Relaxed surfaces of Sm2Ir2Ge (Immm)

Miller indices refer to the conventional cell with roughly a = 4.2 Å, b = 5.8 Å, c = 8.6 Å. A slab's termination, or an adsorbate's site, needn't be the most stable one. Unless it was free, the lattice is the bulk crystal's, which may come from another functional.

A (001) slab (4 Ge, 8 Ir and 8 Sm atoms), relaxed in r2SCAN:
20
Lattice="4.1388 0 0 0 5.7556 0 0 0 32.0291" pbc="T T F"
Sm 0 0 7.936
Ir 2.069 1.441 9.417
Ge 0 2.878 9.369
Ir 2.069 4.315 9.417
Sm 0 0 11.248
Sm 2.069 2.878 12.082
Ir 0 1.513 13.775
Ir 0 4.243 13.775
Ge 2.069 0 13.953
Sm 2.069 2.878 15.576
Sm 0 0 16.454
Ge 0 2.878 18.076
Ir 2.069 1.365 18.254
Ir 2.069 4.39 18.254
Sm 0 0 19.947
Sm 2.069 2.878 20.781
Ir 0 1.437 22.612
Ir 0 4.319 22.612
Ge 2.069 0 22.66
Sm 2.069 2.878 24.093

A (112) slab (6 Ge, 12 Ir and 12 Sm atoms), relaxed in r2SCAN:
30
Lattice="5.6232 0 0 -1.4224 6.945 0 0 0 30.049" pbc="T T F"
Sm 3.585 3.278 8.114
Ir -0.724 5.871 8.146
Ge 0.779 1.373 8.339
Sm 2.154 6.478 8.685
Ir 0.691 3.743 8.992
Ir 2.409 1.672 10.281
Sm -0.535 5.971 10.843
Ge 2.228 4.131 11.008
Sm 5.117 2.373 11.323
Ir 2.317 6.625 11.654
Ir 3.742 4.444 13.074
Sm 2.403 1.771 13.405
Ge 5.256 0.004 13.676
Sm 0.993 5.105 13.979
Ir -0.433 2.462 14.366
Ir 1.17 0.318 15.683
Sm 3.945 4.621 16.07
Ge 1.104 2.776 16.373
Sm 3.957 1.01 16.644
Ir 1.196 5.281 16.975
Ir 2.621 3.101 18.395
Sm 1.244 0.408 18.726
Ge 2.71 5.595 19.041
Sm -0.15 3.755 19.206
Ir 3.951 1.108 19.768
Ir 4.247 5.982 21.057
Sm 2.783 3.247 21.364
Ge -0.042 1.407 21.71
Ir 0.039 3.854 21.903
Sm 1.353 6.447 21.935

A (101) slab (8 Ge, 16 Ir and 16 Sm atoms), relaxed in r2SCAN:
40
Lattice="5.6232 0 0 -0.2678 9.8895 0 0 0 30.4194" pbc="T T F"
Ge 3.3 5.335 7.922
Sm 0.54 6.895 8.522
Sm 3.215 2.064 8.555
Ir 4.884 4.456 9.558
Ir 3.386 7.144 9.552
Ir 2.104 9.377 9.721
Ir 0.635 2.333 9.752
Sm 4.907 9.646 10.681
Sm 2.188 4.632 10.83
Ge 5.031 6.328 11.34
Ge 2.338 1.396 11.411
Sm 2.134 7.983 12.209
Sm 5.087 3.013 12.285
Ir 3.797 0.503 13.32
Ir 4.926 8.024 13.303
Ir 2.266 3.055 13.371
Ir 0.805 5.466 13.357
Sm 1.009 0.594 14.511
Sm 3.67 5.546 14.48
Ge 3.819 2.222 15.239
Ge 0.851 7.259 15.18
Sm 1 3.936 15.94
Sm 3.661 8.887 15.908
Ir 2.404 6.426 17.048
Ir 5.368 1.457 17.117
Ir 3.865 4.015 17.062
Ir 0.873 8.978 17.099
Sm 5.207 6.468 18.134
Sm 2.536 1.498 18.211
Ge 2.332 8.085 19.008
Ge 5.262 3.153 19.08
Sm 2.482 4.85 19.59
Sm 5.119 9.725 19.738
Ir 2.566 0.104 20.699
Ir 4.035 7.148 20.668
Ir 1.284 2.337 20.868
Ir 5.409 5.025 20.861
Sm 4.13 2.587 21.898
Sm 1.455 7.418 21.864
Ge 1.37 4.147 22.498

A (103) slab (12 Ge, 24 Ir and 24 Sm atoms), relaxed in r2SCAN:
60
Lattice="8.1166 0 0 4.0813 10.7633 0 0 0 29.7437" pbc="T T F"
Ge 8.8 9 8.045
Sm 3.486 4.808 8.618
Sm 5.799 10.128 8.707
Ir 9.871 7.057 9.096
Ir 10.9 9.715 9.084
Sm 5.065 1.197 9.233
Ir 7.914 1.537 9.246
Ir 8.947 4.314 9.263
Sm 7.087 6.528 9.25
Ge 2.079 2.259 9.786
Ge 4.01 7.732 9.868
Ir 3.975 3.195 11.096
Sm 6.99 3.494 11.113
Ir 4.922 5.758 11.09
Ir 2.92 0.367 11.201
Ir 5.99 8.571 11.198
Sm 9.003 8.906 11.165
Sm 7.999 0.058 11.575
Sm 10.032 5.417 11.584
Ge 6.967 6.567 12.548
Ge 4.928 1.23 12.62
Sm 4.075 7.699 13.44
Sm 2.07 2.284 13.455
Ir 7.158 1.973 13.688
Ir 8.123 4.543 13.689
Ir 9.174 7.348 13.747
Ir 10.162 9.929 13.748
Sm 5.098 4.228 13.885
Sm 7.142 9.597 13.933
Ge 2.106 5.322 14.838
Ge 0.04 0.02 14.906
Sm 7.202 6.508 15.811
Sm 5.165 1.114 15.859
Ir 4.182 6.176 15.996
Ir 5.171 8.757 15.997
Ir 2.14 0.798 16.054
Ir 3.105 3.369 16.056
Sm 8.193 3.057 16.289
Sm 10.269 8.406 16.304
Ge 5.335 4.112 17.123
Ge 7.377 9.538 17.195
Sm 2.264 5.283 18.169
Sm 4.312 10.688 18.16
Ir 7.343 4.974 18.543
Ir 8.355 7.534 18.545
Sm 3.273 1.848 18.63
Ir 6.288 2.146 18.648
Sm 5.341 7.199 18.579
Ir 9.422 10.347 18.654
Ge 10.335 8.373 19.876
Ge 8.184 3.083 19.958
Ir 1.316 1.027 20.481
Ir 2.349 3.804 20.498
Sm 5.198 4.145 20.511
Sm 7.257 9.577 20.493
Ir 4.474 9.048 20.648
Ir 3.444 6.39 20.659
Sm 8.545 5.977 21.037
Sm 6.777 0.534 21.126
Ge 5.544 7.105 21.698

A (112) slab with CO added as an adsorbate (1 C, 3 Ge, 6 Ir, 1 O and 6 Sm atoms), relaxed in RPBE with the first 8 atoms held:
17
Lattice="5.6986 0 0 -1.4211 7.0272 0 0 0 22.1348" pbc="T T F"
Sm 3.651 3.407 6.86
Ir -0.721 5.998 6.866
Ge 0.8 1.459 7.049
Sm 2.203 6.636 7.459
Ir 0.767 3.867 7.725
Ir 2.381 1.711 9.094
Sm -0.567 6.045 9.609
Ge 2.317 4.226 9.817
Sm 5.136 2.417 10.05
Ir 2.334 6.684 10.506
Ir 3.658 4.752 12.016
Sm 2.335 1.618 12.086
Ge 5.302 0.109 12.594
Ir 4.992 2.497 12.955
Sm 0.886 4.834 13.122
C 3.56 3.668 13.674
O 2.651 3.743 14.549

A (112) slab with CO added as an adsorbate (1 C, 3 Ge, 6 Ir, 1 O and 6 Sm atoms), relaxed in RPBE with the first 8 atoms held:
17
Lattice="5.6986 0 0 -1.4211 7.0272 0 0 0 22.1348" pbc="T T F"
Sm 3.651 3.407 6.86
Ir -0.721 5.998 6.866
Ge 0.8 1.459 7.049
Sm 2.203 6.636 7.459
Ir 0.767 3.867 7.725
Ir 2.381 1.711 9.094
Sm -0.567 6.045 9.609
Ge 2.317 4.226 9.817
Sm 5.173 2.437 10.016
Ir 2.295 6.687 10.482
Sm 2.383 1.891 12.103
Ir 3.797 4.685 12.133
Ge 5.277 0.091 12.499
Ir 5.177 2.474 12.879
Sm 1.159 5.312 12.921
C 4.747 4.159 13.812
O -0.409 4.743 14.779

A (112) slab with CO added as an adsorbate (1 C, 3 Ge, 6 Ir, 1 O and 6 Sm atoms), relaxed in RPBE with the first 8 atoms held:
17
Lattice="5.6986 0 0 -1.4211 7.0272 0 0 0 22.1348" pbc="T T F"
Sm 3.651 3.407 6.86
Ir -0.721 5.998 6.866
Ge 0.8 1.459 7.049
Sm 2.203 6.636 7.459
Ir 0.767 3.867 7.725
Ir 2.381 1.711 9.094
Sm -0.567 6.045 9.609
Ge 2.317 4.226 9.817
Sm 5.198 2.411 10.046
Ir 2.306 6.743 10.472
Ir 3.877 4.466 11.841
Sm 2.453 1.879 12.235
Ge 5.3 0.023 12.453
Sm 1.077 5.224 12.762
Ir -0.247 2.735 13.146
C 0.576 2.185 14.737
O 0.999 1.921 15.804

A (112) slab (3 Ge, 6 Ir and 6 Sm atoms), relaxed in RPBE with the first 8 atoms held:
15
Lattice="5.6986 0 0 -1.4211 7.0272 0 0 0 22.1348" pbc="T T F"
Sm 3.651 3.407 6.86
Ir -0.721 5.998 6.866
Ge 0.8 1.459 7.049
Sm 2.203 6.636 7.459
Ir 0.767 3.867 7.725
Ir 2.381 1.711 9.094
Sm -0.567 6.045 9.609
Ge 2.317 4.226 9.817
Sm 5.197 2.414 10.026
Ir 2.259 6.743 10.538
Ir 3.872 4.583 11.917
Sm 2.425 1.803 12.171
Ge 3.835 6.984 12.588
Ir -0.356 2.439 12.772
Sm 0.983 5.025 12.767
